Relaxed structures: Fm-3m Ar(100) on I-42d CuInS2(101)

10 cells of Ar(100) on 4 of CuInS2(101), with [001] along [1-3-1]; the film is strained by +3.0% and −1.3% in the plane and −1.1% along its normal. The learned potential PET-MAD placed the film on the substrate, for up to three pairs of terminations. DFT then relaxed up to 6 Å on each side of the interface, with the rest of the substrate held and the rest of the film rigid, and the same atoms of each slab alone.

The interface (Ar70Cu40In40S80), relaxed in r2SCAN+rVV10:
230
Lattice="8.2456 6.1944 0 -5.4971 12.3887 0 0 0 56" pbc="T T F"
S 1.353 5.666 6.55
S 6.85 5.666 6.55
S -1.396 11.86 6.55
S 4.101 11.86 6.55
S -1.138 3.288 7.751
S 4.359 3.288 7.751
In 0.39 7.411 7.835
In 5.887 7.411 7.835
S -3.886 9.483 7.751
S 1.611 9.483 7.751
In -2.358 13.606 7.835
In 3.139 13.605 7.835
In 2.766 5.019 8.415
In 0.017 11.214 8.415
In 5.514 11.214 8.415
In 2.766 17.408 8.415
S -1.483 7.021 9.332
S 4.014 7.021 9.332
S -4.232 13.215 9.332
S 1.265 13.215 9.332
Cu -0.103 2.672 9.69
Cu -2.851 8.867 9.69
Cu 2.646 8.867 9.69
Cu -0.103 15.061 9.69
S 1.237 4.461 10.334
S -1.512 10.655 10.334
S 3.985 10.655 10.334
S 1.237 16.85 10.334
Cu 0.018 6.309 10.937
Cu 5.515 6.309 10.937
Cu -2.73 12.504 10.937
Cu 2.767 12.504 10.937
S 1.36 8.117 11.446
S 6.858 8.117 11.446
S -1.388 14.311 11.446
S 4.109 14.311 11.446
In 2.748 3.852 12.194
In 0 10.046 12.194
In 5.497 10.046 12.194
In 2.748 16.24 12.194
S -1.215 5.705 12.81
S 4.282 5.705 12.81
S -3.963 11.899 12.81
S 1.534 11.899 12.81
In 0 1.364 13.426
In -2.748 7.559 13.426
In 2.748 7.559 13.426
In 0 13.753 13.426
S 1.374 3.289 14.184
S -1.374 9.483 14.184
S 4.123 9.483 14.184
S 1.374 15.677 14.184
Cu 0 5.071 14.657
Cu 5.497 5.071 14.657
Cu -2.749 11.266 14.657
Cu 2.748 11.266 14.657
S 1.215 6.925 15.273
S 6.712 6.925 15.273
S -1.534 13.119 15.273
S 3.963 13.119 15.273
Cu 2.748 2.584 15.889
Cu 0 8.778 15.889
Cu 5.497 8.778 15.889
Cu 2.748 14.973 15.889
S -1.374 4.367 16.362
S 4.123 4.367 16.362
S -4.123 10.561 16.362
S 1.374 10.561 16.362
In 0 0.097 17.12
In -2.748 6.291 17.12
In 2.748 6.291 17.12
In 0 12.485 17.12
S 1.534 1.95 17.736
S -1.215 8.144 17.736
S 4.282 8.144 17.736
S 1.534 14.339 17.736
In 0 3.803 18.352
In -2.748 9.998 18.352
In 2.748 9.998 18.352
In 0 16.192 18.352
S 1.374 5.728 19.111
S 6.871 5.728 19.111
S -1.374 11.922 19.111
S 4.123 11.922 19.111
Cu 0 7.51 19.584
Cu 5.497 7.51 19.584
Cu -2.749 13.705 19.584
Cu 2.748 13.705 19.584
S 3.963 3.17 20.199
S 1.215 9.364 20.199
S 6.712 9.364 20.199
S 3.963 15.558 20.199
Cu 2.748 5.023 20.815
Cu 0 11.217 20.815
Cu 5.497 11.217 20.815
Cu 2.748 17.412 20.815
S -1.374 6.806 21.288
S 4.123 6.806 21.288
S -4.123 13 21.288
S 1.374 13 21.288
In 0 2.536 22.047
In -2.748 8.73 22.047
In 2.749 8.73 22.047
In 0 14.924 22.047
S 1.534 4.389 22.663
S -1.215 10.584 22.663
S 4.282 10.584 22.663
S 1.534 16.778 22.663
In 0 6.243 23.278
In 5.497 6.243 23.278
In -2.749 12.437 23.278
In 2.748 12.437 23.278
S 1.374 8.167 24.037
S 6.871 8.167 24.037
S -1.374 14.361 24.037
S 4.123 14.361 24.037
Cu 2.748 3.755 24.51
Cu 0 9.95 24.51
Cu 5.497 9.95 24.51
Cu 2.748 16.144 24.51
S -1.534 5.609 25.126
S 3.963 5.609 25.126
S -4.282 11.803 25.126
S 1.215 11.803 25.126
Cu 0.002 1.277 25.747
Cu -2.747 7.472 25.748
Cu 2.752 7.472 25.744
Cu 0 13.666 25.75
S 1.391 3.045 26.224
S -1.359 9.242 26.223
S 4.139 9.241 26.22
S 1.392 15.433 26.23
In 0.003 4.957 26.963
In 5.495 4.954 26.966
In -2.754 11.148 26.97
In 2.751 11.152 26.965
S 1.476 6.877 27.57
S 6.973 6.872 27.574
S -1.28 13.07 27.577
S 4.218 13.077 27.576
In 2.627 2.482 28.341
In -0.111 8.679 28.331
In 5.386 8.678 28.328
In 2.622 14.867 28.351
S -1.493 4.531 28.929
S 4.006 4.523 28.941
S 1.263 10.719 28.939
S -4.234 10.708 28.952
Cu 0.301 0.454 29.118
Cu -2.448 6.673 29.112
Cu 3.051 6.665 29.109
Cu 0.293 12.853 29.12
Cu -0.02 3.24 29.8
Cu -2.747 9.42 29.812
Cu 2.745 9.43 29.804
Cu -0.017 15.622 29.813
S 1.456 1.833 30.393
S -1.258 8.018 30.391
S 4.228 8.025 30.385
S 1.457 14.213 30.408
Ar 4.091 12.112 31.914
Ar 1.585 5.583 31.982
Ar -1.636 12.089 32.003
Ar 6.849 5.797 32.085
Ar -1.445 3.755 32.8
Ar 1.184 10.208 32.783
Ar -4.125 9.554 32.949
Ar 4.296 3.235 33.098
Ar 3.611 7.848 33.938
Ar -0.877 7.479 33.998
Ar 1.148 1.362 34.137
Ar 1.694 13.525 34.61
Ar 4.789 11.772 35.611
Ar 0.895 4.827 35.723
Ar 6.405 8.444 35.931
Ar -2.115 10.122 36.109
Ar 2.548 16.953 36.084
Ar 4.487 5.133 36.183
Ar 1.507 9.493 36.288
Ar -1.498 13.754 36.255
Ar 2.463 3.522 38.797
Ar -1.11 4.142 38.797
Ar 6.586 6.62 38.797
Ar 3.013 7.239 38.797
Ar -0.56 7.858 38.797
Ar 3.562 10.956 38.797
Ar -0.011 11.575 38.797
Ar -3.584 12.194 38.797
Ar 4.112 14.672 38.797
Ar 0.539 15.292 38.797
Ar 0.402 1.974 41.357
Ar 4.524 5.071 41.357
Ar 0.951 5.69 41.357
Ar -2.622 6.31 41.357
Ar 5.074 8.787 41.357
Ar 1.501 9.407 41.357
Ar -2.072 10.026 41.357
Ar 2.051 13.124 41.357
Ar -1.522 13.743 41.357
Ar 2.6 16.84 41.357
Ar 2.463 3.522 43.916
Ar -1.11 4.142 43.916
Ar 6.586 6.62 43.916
Ar 3.013 7.239 43.916
Ar -0.56 7.858 43.916
Ar 3.562 10.956 43.916
Ar -0.011 11.575 43.916
Ar -3.584 12.194 43.916
Ar 4.112 14.672 43.916
Ar 0.539 15.292 43.916
Ar 0.377 1.969 46.611
Ar 4.5 5.066 46.611
Ar 0.927 5.685 46.611
Ar -2.646 6.305 46.611
Ar 5.05 8.782 46.611
Ar 1.477 9.402 46.611
Ar -2.096 10.021 46.611
Ar 2.026 13.118 46.611
Ar -1.547 13.738 46.611
Ar 2.576 16.835 46.611
Ar 2.421 3.521 49.329
Ar -1.152 4.141 49.329
Ar 6.544 6.618 49.329
Ar 2.971 7.238 49.329
Ar -0.603 7.857 49.329
Ar 3.52 10.954 49.329
Ar -0.053 11.574 49.329
Ar -3.626 12.193 49.329
Ar 4.07 14.671 49.329
Ar 0.497 15.29 49.329

The strained slab of Fm-3m Ar(100) alone (Ar70), relaxed in r2SCAN+rVV10:
70
Lattice="8.2456 6.1944 0 -5.4971 12.3887 0 0 0 30.24" pbc="T T F"
Ar 2.464 3.574 7.147
Ar -1.109 4.193 7.147
Ar 6.587 6.671 7.147
Ar 3.014 7.291 7.147
Ar -0.559 7.91 7.147
Ar 3.564 11.007 7.147
Ar -0.009 11.627 7.147
Ar -3.583 12.246 7.147
Ar 4.113 14.724 7.147
Ar 0.54 15.343 7.147
Ar 0.422 2.022 9.865
Ar 4.545 5.119 9.865
Ar 0.972 5.738 9.865
Ar -2.602 6.357 9.865
Ar 5.094 8.835 9.865
Ar 1.521 9.455 9.865
Ar -2.052 10.074 9.865
Ar 2.071 13.171 9.865
Ar -1.502 13.791 9.865
Ar 2.621 16.888 9.865
Ar 2.508 3.574 12.561
Ar -1.065 4.194 12.561
Ar 6.631 6.671 12.561
Ar 3.057 7.291 12.561
Ar -0.516 7.91 12.561
Ar 3.607 11.008 12.561
Ar 0.034 11.627 12.561
Ar -3.539 12.246 12.561
Ar 4.157 14.724 12.561
Ar 0.584 15.344 12.561
Ar 0.446 2.026 15.121
Ar 4.569 5.123 15.121
Ar 0.996 5.742 15.121
Ar -2.577 6.362 15.121
Ar 5.119 8.839 15.121
Ar 1.546 9.459 15.121
Ar -2.027 10.078 15.121
Ar 2.095 13.176 15.121
Ar -1.478 13.795 15.121
Ar 2.645 16.892 15.121
Ar 2.508 3.574 17.68
Ar -1.065 4.194 17.68
Ar 6.631 6.671 17.68
Ar 3.057 7.291 17.68
Ar -0.516 7.91 17.68
Ar 3.607 11.008 17.68
Ar 0.034 11.627 17.68
Ar -3.539 12.246 17.68
Ar 4.157 14.724 17.68
Ar 0.584 15.344 17.68
Ar 0.422 2.021 20.375
Ar 4.545 5.118 20.375
Ar 0.972 5.737 20.375
Ar -2.601 6.357 20.375
Ar 5.095 8.834 20.375
Ar 1.521 9.454 20.375
Ar -2.052 10.073 20.375
Ar 2.071 13.171 20.375
Ar -1.502 13.79 20.375
Ar 2.621 16.887 20.375
Ar 2.466 3.573 23.093
Ar -1.107 4.192 23.093
Ar 6.588 6.67 23.093
Ar 3.015 7.29 23.093
Ar -0.558 7.909 23.093
Ar 3.565 11.006 23.093
Ar -0.008 11.626 23.093
Ar -3.581 12.245 23.093
Ar 4.115 14.723 23.093
Ar 0.542 15.342 23.093

The interface (Ar70Cu40In40S80), relaxed in r2SCAN+rVV10:
230
Lattice="8.2456 6.1944 0 -5.4971 12.3887 0 0 0 56" pbc="T T F"
S 1.465 2.058 6.58
S -1.284 8.253 6.58
S 4.213 8.253 6.58
S 1.465 14.447 6.58
Cu -0.006 0.662 7.216
Cu -2.755 6.857 7.216
Cu 2.743 6.857 7.216
Cu -0.006 13.051 7.216
Cu 0.31 3.42 7.867
Cu -2.439 9.614 7.867
Cu 3.058 9.614 7.867
Cu 0.31 15.809 7.867
S 1.242 5.568 8.047
S 6.739 5.568 8.047
S -1.507 11.762 8.047
S 3.99 11.762 8.047
In -0.104 7.635 8.627
In 5.393 7.635 8.627
In -2.853 13.829 8.627
In 2.645 13.829 8.627
S -1.273 3.237 9.411
S 4.224 3.237 9.411
S -4.022 9.432 9.411
S 1.475 9.432 9.411
In 2.75 5.154 9.996
In 0.001 11.348 9.996
In 5.498 11.348 9.996
In 2.75 17.543 9.996
S -1.354 7.053 10.735
S 4.143 7.053 10.735
S -4.103 13.248 10.735
S 1.394 13.248 10.735
Cu 0.013 2.629 11.218
Cu -2.736 8.823 11.218
Cu 2.761 8.823 11.218
Cu 0.013 15.018 11.218
S 1.215 4.486 11.829
S -1.534 10.68 11.829
S 3.963 10.68 11.829
S 1.215 16.874 11.829
Cu 0 6.339 12.445
Cu 5.497 6.339 12.445
Cu -2.749 12.533 12.445
Cu 2.748 12.533 12.445
S 1.374 8.122 12.918
S 6.871 8.122 12.918
S -1.374 14.316 12.918
S 4.123 14.316 12.918
In 2.748 3.852 13.677
In 0 10.046 13.677
In 5.497 10.046 13.677
In 2.748 16.24 13.677
S -1.215 5.705 14.292
S 4.282 5.705 14.292
S -3.963 11.899 14.292
S 1.534 11.899 14.292
In 0 1.364 14.908
In -2.748 7.559 14.908
In 2.748 7.559 14.908
In 0 13.753 14.908
S 1.374 3.289 15.667
S -1.374 9.483 15.667
S 4.123 9.483 15.667
S 1.374 15.677 15.667
Cu 0 5.071 16.14
Cu 5.497 5.071 16.14
Cu -2.749 11.266 16.14
Cu 2.748 11.266 16.14
S 1.215 6.925 16.756
S 6.712 6.925 16.756
S -1.534 13.119 16.756
S 3.963 13.119 16.756
Cu 2.748 2.584 17.371
Cu 0 8.778 17.371
Cu 5.497 8.778 17.371
Cu 2.748 14.973 17.371
S -1.374 4.367 17.844
S 4.123 4.367 17.844
S -4.123 10.561 17.844
S 1.374 10.561 17.844
In 0 0.097 18.603
In -2.748 6.291 18.603
In 2.748 6.291 18.603
In 0 12.485 18.603
S 1.534 1.95 19.219
S -1.215 8.144 19.219
S 4.282 8.144 19.219
S 1.534 14.339 19.219
In 0 3.803 19.834
In -2.748 9.998 19.834
In 2.748 9.998 19.834
In 0 16.192 19.834
S 1.374 5.728 20.593
S 6.871 5.728 20.593
S -1.374 11.922 20.593
S 4.123 11.922 20.593
Cu 0 7.51 21.066
Cu 5.497 7.51 21.066
Cu -2.749 13.705 21.066
Cu 2.748 13.705 21.066
S 3.963 3.17 21.682
S 1.215 9.364 21.682
S 6.712 9.364 21.682
S 3.963 15.558 21.682
Cu 2.748 5.023 22.298
Cu 0 11.217 22.298
Cu 5.497 11.217 22.298
Cu 2.748 17.412 22.298
S -1.374 6.806 22.77
S 4.123 6.806 22.77
S -4.123 13 22.77
S 1.374 13 22.77
In 0 2.536 23.529
In -2.748 8.73 23.529
In 2.749 8.73 23.529
In 0 14.924 23.529
S 1.534 4.389 24.145
S -1.215 10.584 24.145
S 4.282 10.584 24.145
S 1.534 16.778 24.145
In 0 6.243 24.761
In 5.497 6.243 24.761
In -2.749 12.437 24.761
In 2.748 12.437 24.761
S 1.363 8.171 25.516
S 6.858 8.174 25.515
S -1.384 14.367 25.515
S 4.11 14.364 25.516
Cu 2.744 3.776 26.022
Cu -0.011 9.967 26.026
Cu 5.488 9.97 26.024
Cu 2.739 16.16 26.021
S -1.514 5.62 26.618
S 3.992 5.617 26.62
S -4.266 11.814 26.612
S 1.236 11.811 26.621
Cu -0.069 1.223 27.252
Cu -2.832 7.407 27.268
Cu 2.683 7.41 27.253
Cu -0.07 13.608 27.258
S -1.489 9.267 27.647
S 1.278 3.074 27.653
S 4.021 9.266 27.653
S 1.276 15.46 27.654
In 0.007 5.079 28.54
In 5.515 5.086 28.546
In -2.746 11.284 28.536
In 2.749 11.268 28.552
In 3.108 2.694 29.21
S 1.613 6.812 29.182
S 7.117 6.821 29.188
In 0.34 8.857 29.192
In 5.854 8.873 29.198
S -1.143 13.017 29.188
S 4.353 13.005 29.205
In 3.103 15.067 29.209
S -1.375 4.436 30.433
S 4.12 4.463 30.435
S -4.13 10.643 30.428
S 1.343 10.617 30.424
Ar 4.09 8.096 31.865
Ar 1.042 14.28 31.948
Ar -1.27 7.871 32.037
Ar 1.664 1.852 32.121
Ar 1.449 5.53 32.786
Ar -1.363 11.521 32.923
Ar 7.023 6.075 32.987
Ar 3.468 11.731 33.074
Ar 3.947 15.199 33.669
Ar -1.713 4.074 33.947
Ar 4.305 4.495 34.742
Ar 1.069 9.406 34.786
Ar 4.361 8.05 35.706
Ar -2.177 13.652 35.803
Ar 1.441 13.172 35.89
Ar -0.123 1.965 36.142
Ar 0.541 5.874 36.165
Ar -2.299 10.088 36.213
Ar 5.116 12.68 36.162
Ar 2.163 16.893 36.205
Ar 2.003 3.593 38.687
Ar -1.57 4.212 38.687
Ar 6.126 6.69 38.687
Ar 2.552 7.31 38.687
Ar -1.021 7.929 38.687
Ar 3.102 11.026 38.687
Ar -0.471 11.646 38.687
Ar -4.044 12.265 38.687
Ar 3.652 14.743 38.687
Ar 0.079 15.362 38.687
Ar -0.059 2.044 41.247
Ar 4.064 5.142 41.247
Ar 0.491 5.761 41.247
Ar 4.614 8.858 41.247
Ar 1.041 9.478 41.247
Ar -2.532 10.097 41.247
Ar 5.164 12.575 41.247
Ar 1.59 13.194 41.247
Ar -1.983 13.814 41.247
Ar 2.14 16.911 41.247
Ar 2.003 3.593 43.806
Ar -1.57 4.212 43.806
Ar 6.126 6.69 43.806
Ar 2.552 7.31 43.806
Ar -1.021 7.929 43.806
Ar 3.102 11.026 43.806
Ar -0.471 11.646 43.806
Ar -4.044 12.265 43.806
Ar 3.652 14.743 43.806
Ar 0.079 15.362 43.806
Ar -0.083 2.039 46.501
Ar 4.04 5.136 46.501
Ar 0.467 5.756 46.501
Ar 4.59 8.853 46.501
Ar 1.017 9.473 46.501
Ar -2.557 10.092 46.501
Ar 5.139 12.57 46.501
Ar 1.566 13.189 46.501
Ar -2.007 13.809 46.501
Ar 2.116 16.906 46.501
Ar 1.961 3.592 49.219
Ar -1.613 4.211 49.219
Ar 6.083 6.689 49.219
Ar 2.51 7.308 49.219
Ar -1.063 7.928 49.219
Ar 3.06 11.025 49.219
Ar -0.513 11.644 49.219
Ar -4.086 12.264 49.219
Ar 3.61 14.742 49.219
Ar 0.037 15.361 49.219
